Relaxed structures from a DFT study of the etch step (*Si)2(*SiH)Si(OH) + HCl(g) → (*Si)(*SiH)SiCl(OH) + *SiH (HCl breaking the Si-Si back bond) on Si(100)-(2×1), with one OH and one H on each dimer, and every OH on the same side of the row

They can include metastable forms and reference structures, such as a clean host or a free molecule. Learned potentials proposed many of the starting structures, and made any amorphous part.

A slab (ClH25O4Si56), relaxed in r2SCAN+rVV10 with the first 32 atoms held:
86
Lattice="10.8715 0 0 0 10.8715 0 0 0 25" pbc="T T F"
H 0.806 0.806 6.005
H 6.239 0.804 6
H 1.912 1.912 6.005
H 7.35 1.914 6
H 3.524 3.524 6.005
H 8.957 3.522 6
H 4.63 4.63 6.005
H 10.068 4.632 6
H 0.804 6.239 6
H 6.242 6.242 6.005
H 7.348 7.348 6.005
H 1.914 7.35 6
H 3.522 8.957 6
H 8.959 8.959 6.005
H 4.632 10.068 6
H 10.066 10.066 6.005
Si 0 0 6.928
Si 5.436 0 6.928
Si 2.718 2.718 6.928
Si 8.154 2.718 6.928
Si 0 5.436 6.928
Si 5.436 5.436 6.928
Si 2.718 8.154 6.928
Si 8.154 8.154 6.928
Si 4.077 1.359 8.287
Si 9.513 1.359 8.287
Si 1.359 4.077 8.287
Si 6.795 4.077 8.287
Si 4.077 6.795 8.287
Si 9.513 6.795 8.287
Si 1.359 9.513 8.287
Si 6.795 9.513 8.287
Si 8.131 0.021 9.645
Si 5.461 2.688 9.641
Si 10.849 2.741 9.645
Si 8.179 5.414 9.643
Si 2.693 5.459 9.64
Si 0.014 8.136 9.645
Si 5.414 8.178 9.644
Si 2.739 10.854 9.644
Si 1.358 1.361 10.926
Si 4.074 4.068 10.907
Si 6.803 6.801 10.918
Si 9.506 9.516 10.934
Si 6.796 1.352 11.084
Si 9.513 4.076 11.082
Si 1.352 6.796 11.073
Si 4.08 9.521 11.078
Si 2.728 2.715 12.243
Si 5.457 5.409 12.208
Si 0.006 10.87 12.249
Si 8.151 8.153 12.263
Si 8.162 2.706 12.479
Si 0.004 5.434 12.478
Si 2.712 8.16 12.458
Si 5.442 10.865 12.493
Si 9.589 1.286 13.739
Si 4.012 1.43 13.733
Si 1.431 4.004 13.728
Si 6.73 4.135 13.717
Si 4.146 6.704 13.653
Si 9.45 6.862 13.735
Si 1.292 9.577 13.732
Si 6.87 9.446 13.768
Si 2.22 0.502 14.942
Si 4.942 3.223 14.947
Si 3.243 4.937 14.924
Si 7.657 5.919 14.934
Si 5.924 7.602 14.894
Si 0.506 2.212 14.964
Si 10.373 8.654 14.954
Si 8.672 10.386 14.996
H 2.592 0.136 16.343
H 7.992 5.554 16.341
H 10.774 8.265 16.342
H 5.304 2.871 16.351
O 8.304 0.068 16.499
O 0.012 2.631 16.49
O 2.936 5.406 16.504
O 5.401 7.966 16.471
H 2.09 5.84 16.655
H 4.728 7.362 16.811
H 0.695 2.813 17.14
H 8.09 10.272 17.17
H 6.578 8.185 17.529
Cl 7.661 8.37 18.299

A slab (ClH25O4Si56), relaxed in r2SCAN+rVV10 with the first 32 atoms held:
86
Lattice="10.8715 0 0 0 10.8715 0 0 0 25" pbc="T T F"
H 0.806 0.806 6.005
H 6.239 0.804 6
H 1.912 1.912 6.005
H 7.35 1.914 6
H 3.524 3.524 6.005
H 8.957 3.522 6
H 4.63 4.63 6.005
H 10.068 4.632 6
H 0.804 6.239 6
H 6.242 6.242 6.005
H 7.348 7.348 6.005
H 1.914 7.35 6
H 3.522 8.957 6
H 8.959 8.959 6.005
H 4.632 10.068 6
H 10.066 10.066 6.005
Si 0 0 6.928
Si 5.436 0 6.928
Si 2.718 2.718 6.928
Si 8.154 2.718 6.928
Si 0 5.436 6.928
Si 5.436 5.436 6.928
Si 2.718 8.154 6.928
Si 8.154 8.154 6.928
Si 4.077 1.359 8.287
Si 9.513 1.359 8.287
Si 1.359 4.077 8.287
Si 6.795 4.077 8.287
Si 4.077 6.795 8.287
Si 9.513 6.795 8.287
Si 1.359 9.513 8.287
Si 6.795 9.513 8.287
Si 8.128 0.023 9.644
Si 5.456 2.691 9.643
Si 10.851 2.74 9.643
Si 8.18 5.415 9.642
Si 2.694 5.457 9.644
Si 0.016 8.133 9.644
Si 5.414 8.178 9.642
Si 2.741 10.854 9.645
Si 1.363 1.366 10.926
Si 4.071 4.068 10.918
Si 6.801 6.801 10.916
Si 9.505 9.512 10.926
Si 6.79 1.355 11.084
Si 9.516 4.077 11.078
Si 1.354 6.794 11.076
Si 4.082 9.518 11.078
Si 5.457 5.415 12.214
Si 0.011 10.861 12.231
Si 2.724 2.715 12.261
Si 8.149 8.153 12.257
Si 8.16 2.711 12.469
Si 0.005 5.43 12.481
Si 2.718 8.157 12.461
Si 5.437 10.867 12.495
Si 9.59 1.28 13.706
Si 4.007 1.422 13.749
Si 6.732 4.136 13.718
Si 4.161 6.716 13.667
Si 9.447 6.86 13.728
Si 1.296 9.578 13.722
Si 1.435 4.014 13.751
Si 6.866 9.446 13.763
Si 0.506 2.196 14.947
Si 4.945 3.216 14.944
Si 3.262 4.954 14.932
Si 7.65 5.931 14.934
Si 5.922 7.63 14.934
Si 10.382 8.65 14.936
Si 2.21 0.492 14.956
Si 8.677 10.368 14.96
H 5.317 2.879 16.35
H 8.013 5.555 16.336
H 10.755 8.282 16.335
H 2.544 0.118 16.358
O 0.116 2.53 16.538
O 2.981 5.568 16.462
O 5.409 8.039 16.477
O 8.2 10.769 16.491
H 10.314 3.204 16.673
H 4.719 7.466 16.836
H 8.842 0.337 17.056
H 2.632 4.956 17.116
H 5.331 9.666 17.298
Cl 5.088 10.782 17.928

A slab (ClH25O4Si56), relaxed in r2SCAN+rVV10 with the first 32 atoms held:
86
Lattice="10.8715 0 0 0 10.8715 0 0 0 25" pbc="T T F"
H 0.806 0.806 6.005
H 6.239 0.804 6
H 1.912 1.912 6.005
H 7.35 1.914 6
H 3.524 3.524 6.005
H 8.957 3.522 6
H 4.63 4.63 6.005
H 10.068 4.632 6
H 0.804 6.239 6
H 6.242 6.242 6.005
H 7.348 7.348 6.005
H 1.914 7.35 6
H 3.522 8.957 6
H 8.959 8.959 6.005
H 4.632 10.068 6
H 10.066 10.066 6.005
Si 0 0 6.928
Si 5.436 0 6.928
Si 2.718 2.718 6.928
Si 8.154 2.718 6.928
Si 0 5.436 6.928
Si 5.436 5.436 6.928
Si 2.718 8.154 6.928
Si 8.154 8.154 6.928
Si 4.077 1.359 8.287
Si 9.513 1.359 8.287
Si 1.359 4.077 8.287
Si 6.795 4.077 8.287
Si 4.077 6.795 8.287
Si 9.513 6.795 8.287
Si 1.359 9.513 8.287
Si 6.795 9.513 8.287
Si 8.133 0.024 9.643
Si 5.459 2.705 9.643
Si 10.848 2.738 9.644
Si 8.17 5.408 9.643
Si 2.696 5.461 9.644
Si 0.03 8.135 9.642
Si 5.411 8.175 9.644
Si 2.733 10.845 9.644
Si 1.348 1.349 10.924
Si 4.082 4.089 10.926
Si 6.781 6.782 10.921
Si 9.527 9.522 10.916
Si 6.799 1.368 11.075
Si 9.509 4.073 11.079
Si 1.367 6.802 11.083
Si 4.068 9.505 11.08
Si 2.738 2.694 12.214
Si 8.188 8.121 12.199
Si 5.424 5.445 12.278
Si 10.868 10.87 12.273
Si 5.431 0.005 12.451
Si 8.157 2.715 12.491
Si 0.009 5.431 12.46
Si 2.722 8.152 12.506
Si 6.884 9.429 13.627
Si 4.014 1.422 13.722
Si 1.443 3.988 13.666
Si 6.724 4.143 13.737
Si 9.46 6.856 13.719
Si 9.572 1.292 13.774
Si 4.128 6.724 13.803
Si 1.296 9.586 13.754
Si 2.218 0.522 14.948
Si 0.515 2.243 14.948
Si 4.933 3.209 14.946
Si 7.669 5.934 14.937
Si 5.995 7.671 14.9
Si 10.368 8.65 14.945
Si 8.62 10.323 14.927
Si 3.187 4.882 14.974
H 5.298 2.83 16.344
H 8.025 5.598 16.347
H 2.595 0.188 16.352
H 10.696 8.279 16.354
O 7.947 10.563 16.442
O 0.072 2.717 16.477
O 2.614 5.108 16.509
O 5.658 8.242 16.465
H 6.222 8.975 16.753
H 0.654 3.37 16.883
H 2.712 5.993 16.899
H 4.211 8.233 17.002
H 8.475 0.171 17.088
Cl 2.909 8.143 17.367

A slab (ClH25O4Si56), relaxed in r2SCAN+rVV10 with the first 32 atoms held:
86
Lattice="10.8715 0 0 0 10.8715 0 0 0 25" pbc="T T F"
H 0.806 0.806 6.005
H 6.239 0.804 6
H 1.912 1.912 6.005
H 7.35 1.914 6
H 3.524 3.524 6.005
H 8.957 3.522 6
H 4.63 4.63 6.005
H 10.068 4.632 6
H 0.804 6.239 6
H 6.242 6.242 6.005
H 7.348 7.348 6.005
H 1.914 7.35 6
H 3.522 8.957 6
H 8.959 8.959 6.005
H 4.632 10.068 6
H 10.066 10.066 6.005
Si 0 0 6.928
Si 5.436 0 6.928
Si 2.718 2.718 6.928
Si 8.154 2.718 6.928
Si 0 5.436 6.928
Si 5.436 5.436 6.928
Si 2.718 8.154 6.928
Si 8.154 8.154 6.928
Si 4.077 1.359 8.287
Si 9.513 1.359 8.287
Si 1.359 4.077 8.287
Si 6.795 4.077 8.287
Si 4.077 6.795 8.287
Si 9.513 6.795 8.287
Si 1.359 9.513 8.287
Si 6.795 9.513 8.287
Si 2.73 0.007 9.635
Si 8.125 0.024 9.641
Si 5.441 2.699 9.646
Si 8.199 5.407 9.648
Si 2.692 5.452 9.644
Si 0.022 8.116 9.64
Si 5.419 8.173 9.637
Si 10.854 2.742 9.656
Si 4.054 4.069 10.94
Si 6.814 6.792 10.907
Si 9.507 9.499 10.899
Si 1.373 1.386 10.953
Si 4.081 9.545 11.032
Si 6.78 1.364 11.072
Si 9.539 4.081 11.116
Si 1.357 6.777 11.086
Si 5.45 5.428 12.206
Si 8.171 8.137 12.241
Si 0.004 10.845 12.202
Si 2.728 2.728 12.33
Si 2.714 8.204 12.393
Si 8.122 2.729 12.469
Si 5.433 10.86 12.469
Si 0.046 5.419 12.561
Si 9.521 1.226 13.64
Si 4.188 6.825 13.577
Si 6.689 4.156 13.737
Si 9.436 6.847 13.746
Si 6.856 9.42 13.714
Si 1.277 9.557 13.692
Si 4.01 1.377 13.765
Si 1.417 3.938 13.892
H 3.275 5.856 14.242
Si 2.179 0.443 14.94
Si 0.396 2.079 14.913
Si 5.918 7.657 14.947
Si 10.364 8.646 14.932
Si 8.648 10.351 14.921
Si 5.049 3.07 15.04
Si 7.625 5.94 14.951
Si 3.004 4.123 15.714
H 2.507 0.03 16.334
H 5.648 2.535 16.299
H 10.746 8.306 16.335
O 8.329 0.098 16.438
H 7.983 5.569 16.354
O 10.777 2.481 16.469
O 5.521 8.2 16.463
H 10.058 1.941 16.819
O 2.576 2.984 16.822
Cl 3.027 5.892 16.868
H 4.901 7.641 16.946
H 7.737 10.458 16.998
H 1.651 2.928 17.112

A slab (ClH25O4Si56), relaxed in r2SCAN+rVV10 with the first 32 atoms held:
86
Lattice="10.8715 0 0 0 10.8715 0 0 0 25" pbc="T T F"
H 0.806 0.806 6.005
H 6.239 0.804 6
H 1.912 1.912 6.005
H 7.35 1.914 6
H 3.524 3.524 6.005
H 8.957 3.522 6
H 4.63 4.63 6.005
H 10.068 4.632 6
H 0.804 6.239 6
H 6.242 6.242 6.005
H 7.348 7.348 6.005
H 1.914 7.35 6
H 3.522 8.957 6
H 8.959 8.959 6.005
H 4.632 10.068 6
H 10.066 10.066 6.005
Si 0 0 6.928
Si 5.436 0 6.928
Si 2.718 2.718 6.928
Si 8.154 2.718 6.928
Si 0 5.436 6.928
Si 5.436 5.436 6.928
Si 2.718 8.154 6.928
Si 8.154 8.154 6.928
Si 4.077 1.359 8.287
Si 9.513 1.359 8.287
Si 1.359 4.077 8.287
Si 6.795 4.077 8.287
Si 4.077 6.795 8.287
Si 9.513 6.795 8.287
Si 1.359 9.513 8.287
Si 6.795 9.513 8.287
Si 2.736 0.004 9.635
Si 8.125 0.024 9.641
Si 5.44 2.698 9.646
Si 8.196 5.412 9.649
Si 2.692 5.452 9.644
Si 0.02 8.115 9.639
Si 5.419 8.173 9.639
Si 10.853 2.743 9.654
Si 1.374 1.383 10.944
Si 4.053 4.069 10.939
Si 6.815 6.799 10.915
Si 9.503 9.494 10.899
Si 4.085 9.544 11.039
Si 6.779 1.363 11.072
Si 9.537 4.085 11.112
Si 1.355 6.776 11.085
Si 5.454 5.422 12.204
Si 0.012 10.837 12.187
Si 2.719 2.729 12.325
Si 8.162 8.15 12.259
Si 2.715 8.197 12.395
Si 8.128 2.728 12.461
Si 5.44 10.86 12.481
Si 0.035 5.429 12.56
Si 9.523 1.212 13.609
Si 4.196 6.819 13.573
Si 6.704 4.16 13.736
Si 1.275 9.55 13.689
Si 4.004 1.381 13.759
Si 9.433 6.859 13.755
Si 6.858 9.432 13.752
Si 1.378 3.919 13.883
H 3.287 5.843 14.249
Si 2.175 0.442 14.927
Si 0.37 2.049 14.919
Si 10.362 8.658 14.941
Si 8.652 10.374 14.949
Si 5.036 3.091 15.017
Si 7.625 5.946 14.961
Si 5.908 7.658 14.962
Si 2.991 4.172 15.648
H 2.513 0.043 16.326
H 5.58 2.576 16.314
H 10.765 8.306 16.336
O 10.592 2.28 16.44
H 7.984 5.561 16.358
O 8.285 0.071 16.457
O 5.456 8.162 16.468
H 8.876 0.773 16.762
O 2.41 3.064 16.771
Cl 3.061 5.886 16.886
H 4.83 7.583 16.917
H 0.385 2.612 17.059
H 3.005 2.859 17.5

A slab (ClH25O4Si56), relaxed in r2SCAN+rVV10 with the first 32 atoms held:
86
Lattice="10.8715 0 0 0 10.8715 0 0 0 25" pbc="T T F"
H 0.806 0.806 6.005
H 6.239 0.804 6
H 1.912 1.912 6.005
H 7.35 1.914 6
H 3.524 3.524 6.005
H 8.957 3.522 6
H 4.63 4.63 6.005
H 10.068 4.632 6
H 0.804 6.239 6
H 6.242 6.242 6.005
H 7.348 7.348 6.005
H 1.914 7.35 6
H 3.522 8.957 6
H 8.959 8.959 6.005
H 4.632 10.068 6
H 10.066 10.066 6.005
Si 0 0 6.928
Si 5.436 0 6.928
Si 2.718 2.718 6.928
Si 8.154 2.718 6.928
Si 0 5.436 6.928
Si 5.436 5.436 6.928
Si 2.718 8.154 6.928
Si 8.154 8.154 6.928
Si 4.077 1.359 8.287
Si 9.513 1.359 8.287
Si 1.359 4.077 8.287
Si 6.795 4.077 8.287
Si 4.077 6.795 8.287
Si 9.513 6.795 8.287
Si 1.359 9.513 8.287
Si 6.795 9.513 8.287
Si 2.729 0.006 9.635
Si 8.125 0.025 9.64
Si 5.438 2.705 9.649
Si 8.199 5.404 9.646
Si 2.693 5.452 9.647
Si 0.027 8.113 9.639
Si 5.419 8.172 9.636
Si 10.853 2.743 9.656
Si 6.812 6.787 10.902
Si 9.513 9.498 10.892
Si 1.369 1.384 10.953
Si 4.053 4.076 10.951
Si 4.079 9.543 11.03
Si 6.781 1.37 11.07
Si 9.539 4.081 11.117
Si 1.359 6.774 11.091
Si 5.45 5.439 12.22
Si 8.179 8.127 12.222
Si -0.001 10.844 12.202
Si 2.72 2.728 12.332
Si 2.717 8.202 12.4
Si 8.125 2.731 12.471
Si 5.434 10.861 12.458
Si 0.043 5.419 12.566
Si 9.51 1.217 13.642
Si 4.187 6.832 13.606
Si 6.696 4.161 13.743
Si 9.431 6.848 13.747
Si 6.853 9.403 13.675
Si 1.272 9.553 13.691
Si 4.006 1.371 13.757
Si 1.387 3.913 13.899
H 3.261 5.845 14.234
Si 2.177 0.438 14.934
Si 0.371 2.048 14.94
Si 10.356 8.65 14.93
Si 8.617 10.333 14.91
Si 5.03 3.079 15.018
Si 7.622 5.949 14.964
Si 5.919 7.674 14.966
Si 2.998 4.168 15.676
H 2.522 0.031 16.328
H 5.593 2.558 16.305
H 10.737 8.308 16.333
H 7.993 5.574 16.361
O 8.112 10.78 16.432
O 10.615 2.289 16.464
O 5.487 8.208 16.473
O 2.415 3.061 16.802
H 6.032 8.92 16.825
H 8.666 0.572 16.86
Cl 3.164 5.872 16.866
H 0.422 2.628 17.063
H 2.964 2.956 17.586

A slab (ClH25O4Si56), relaxed in r2SCAN+rVV10 with the first 32 atoms held:
86
Lattice="10.8715 0 0 0 10.8715 0 0 0 25" pbc="T T F"
H 0.806 0.806 6.006
H 6.239 0.804 6
H 1.912 1.912 6.006
H 7.35 1.914 6
H 3.524 3.524 6.006
H 8.957 3.522 6
H 4.63 4.63 6.006
H 10.068 4.632 6
H 0.804 6.239 6
H 6.242 6.242 6.006
H 7.348 7.348 6.006
H 1.914 7.35 6
H 3.522 8.957 6
H 8.959 8.959 6.006
H 4.632 10.068 6
H 10.066 10.066 6.006
Si 0 0 6.928
Si 5.436 0 6.928
Si 2.718 2.718 6.928
Si 8.154 2.718 6.928
Si 0 5.436 6.928
Si 5.436 5.436 6.928
Si 2.718 8.154 6.928
Si 8.154 8.154 6.928
Si 4.077 1.359 8.287
Si 9.513 1.359 8.287
Si 1.359 4.077 8.287
Si 6.795 4.077 8.287
Si 4.077 6.795 8.287
Si 9.513 6.795 8.287
Si 1.359 9.513 8.287
Si 6.795 9.513 8.287
Si 8.129 0.029 9.641
Si 5.455 2.713 9.646
Si 10.852 2.735 9.637
Si 8.148 5.424 9.635
Si 2.702 5.462 9.645
Si 0.038 8.132 9.64
Si 2.747 10.827 9.649
Si 5.412 8.172 9.656
Si 1.362 1.34 10.907
Si 4.084 4.099 10.94
Si 9.526 9.518 10.899
Si 9.48 4.072 11.032
Si 6.768 6.781 10.953
Si 6.79 1.373 11.072
Si 1.377 6.797 11.086
Si 4.073 9.486 11.117
Si 2.726 2.703 12.206
Si 8.181 8.15 12.202
Si 0.017 10.854 12.241
Si 5.426 5.426 12.33
Si 10.822 5.439 12.393
Si 5.425 0.031 12.47
Si 8.165 2.72 12.469
Si 2.735 8.108 12.561
Si 1.33 3.966 13.578
Si 6.928 9.504 13.64
Si 9.606 1.299 13.714
Si 3.998 1.465 13.737
Si 9.469 6.877 13.691
Si 1.307 9.59 13.746
Si 6.777 4.144 13.765
Si 4.217 6.737 13.892
H 2.3 4.88 14.241
Si 0.497 2.236 14.947
Si 7.712 5.975 14.94
Si 6.075 7.758 14.913
Si 10.38 8.661 14.932
Si 8.675 10.377 14.92
Si 2.215 0.528 14.951
Si 5.085 3.105 15.04
Si 4.033 5.15 15.714
H 5.62 2.506 16.299
H 8.125 5.646 16.334
H 10.719 8.279 16.335
H 2.586 0.171 16.354
O 8.056 10.696 16.437
O 10.824 2.634 16.462
O 5.676 8.248 16.47
O 5.171 5.577 16.822
H 6.215 8.968 16.819
H 0.512 3.251 16.947
Cl 2.262 5.127 16.865
H 8.568 0.415 16.998
H 5.228 6.502 17.112
